Relaxed structures from a DFT study of a free-standing (11-20) film of 10 cation layers cut from wurtzite (P63mc) GaN; with 1 HCl taken up on each face per 29 Å² cell

They can include metastable forms, forms that only their symmetry keeps from distorting, and reference structures, such as a clean host or a free molecule. Many lattices were held, and may come from another functional. Learned potentials proposed many of the starting structures, and made any amorphous part.

A film (2 Cl, 20 Ga, 2 H and 20 N atoms), relaxed in r2SCAN+rVV10:
44
Lattice="5.1883 0 0 0 5.516 0 0 0 32.1" pbc="T T F"
Cl 1.892 4.685 7.013
H 4.915 4.14 8.073
Ga 2.577 3.696 8.837
N 4.521 3.701 8.912
N 1.968 1.927 8.957
Ga 0.165 1.995 9.109
Ga 2.6 0.965 10.443
N 4.553 0.955 10.478
N 1.98 4.648 10.467
Ga 0.043 4.662 10.49
Ga 0.031 1.874 12.101
N 1.979 1.866 12.092
Ga 2.608 3.708 12.052
N 4.569 3.711 12.054
Ga 2.611 0.943 13.666
N 4.566 0.94 13.664
Ga 0.021 4.618 13.662
N 1.975 4.619 13.661
Ga 0.02 1.859 15.257
N 1.972 1.86 15.262
Ga 2.612 3.698 15.252
N 4.567 3.697 15.251
Ga 2.614 0.936 16.844
N 4.566 0.935 16.839
Ga 0.017 4.613 16.849
N 1.973 4.614 16.85
Ga 0.016 1.852 18.435
N 1.971 1.855 18.436
Ga 2.614 3.692 18.439
N 4.568 3.692 18.44
Ga 2.624 0.921 20
N 4.572 0.929 20.008
Ga 0.013 4.605 20.049
N 1.974 4.601 20.046
N 1.958 1.841 21.622
Ga 2.636 3.65 21.611
N 4.573 3.664 21.634
Ga 0.006 1.831 21.658
Ga 2.76 0.8 22.991
N 4.562 0.868 23.144
N 1.926 4.611 23.189
Ga 5.17 4.616 23.264
H 2.32 4.171 24.027
Cl 4.486 3.625 25.087

A film (2 Cl, 20 Ga, 2 H and 20 N atoms), relaxed in r2SCAN+rVV10:
44
Lattice="5.1883 0 0 0 5.516 0 0 0 32.1" pbc="T T F"
Cl 4.457 0.858 7.014
H 2.295 1.403 8.074
Ga 5.146 1.848 8.837
N 1.901 1.843 8.913
N 4.536 3.616 8.958
Ga 2.734 3.548 9.111
Ga 5.169 4.579 10.443
Ga 2.613 0.881 10.49
N 4.55 0.897 10.466
N 1.934 4.588 10.481
N 1.956 1.833 12.056
Ga 5.183 1.837 12.05
Ga 2.606 3.669 12.103
N 4.553 3.678 12.093
Ga 2.602 0.924 13.662
N 4.554 0.924 13.657
Ga 0.002 4.601 13.666
N 1.957 4.603 13.67
Ga 0.006 1.846 15.247
N 1.961 1.844 15.253
Ga 2.603 3.682 15.263
N 4.555 3.683 15.261
Ga 2.604 0.928 16.85
N 4.557 0.927 16.839
Ga 0.007 4.606 16.843
N 1.961 4.605 16.851
Ga 0.011 1.843 18.433
N 1.965 1.845 18.444
Ga 2.599 3.683 18.442
N 4.553 3.681 18.432
Ga 2.61 0.932 20.05
N 4.562 0.931 20.015
Ga 0.004 4.612 19.999
N 1.959 4.605 20.04
N 1.958 1.845 21.643
Ga 2.602 3.663 21.617
N 4.546 3.661 21.614
Ga 0.01 1.836 21.659
Ga 0.049 4.789 22.979
N 4.519 0.918 23.169
N 1.934 4.654 23.172
Ga 2.657 0.979 23.268
H 2.148 4.111 24.017
Cl 2.002 2.014 25.086

A film (2 Cl, 20 Ga, 2 H and 20 N atoms), relaxed in r2SCAN+rVV10:
44
Lattice="5.1883 0 0 0 5.516 0 0 0 32.1" pbc="T T F"
Cl 4.596 0.762 7.013
H 4.741 4.178 8.084
Ga 0.063 1.794 8.832
N 1.925 1.854 8.934
N 4.529 3.635 8.929
Ga 2.644 3.499 9.125
Ga 2.606 0.936 10.443
N 4.553 0.928 10.457
Ga 0.009 4.626 10.484
N 1.953 4.627 10.49
Ga 0.018 1.84 12.049
N 1.97 1.84 12.088
Ga 2.6 3.674 12.105
N 4.555 3.683 12.06
Ga 2.607 0.927 13.668
N 4.56 0.926 13.652
Ga 0.006 4.603 13.658
N 1.96 4.605 13.674
Ga 0.011 1.842 15.246
N 4.556 3.68 15.248
N 1.964 1.842 15.264
Ga 2.602 3.678 15.263
N 4.556 0.923 16.836
Ga 0.007 4.602 16.837
Ga 2.603 0.923 16.855
N 1.96 4.6 16.852
Ga 0.008 1.838 18.432
N 1.962 1.84 18.448
Ga 2.596 3.677 18.442
N 4.55 3.676 18.426
N 4.557 0.925 20.013
Ga 0 4.607 19.996
N 1.955 4.599 20.04
Ga 2.605 0.926 20.051
N 1.952 1.838 21.644
Ga 2.596 3.656 21.617
N 4.54 3.655 21.611
Ga 0.004 1.829 21.658
Ga 0.043 4.782 22.976
N 4.512 0.912 23.167
N 1.927 4.647 23.172
Ga 2.65 0.972 23.269
H 2.14 4.104 24.017
Cl 1.995 2.006 25.087
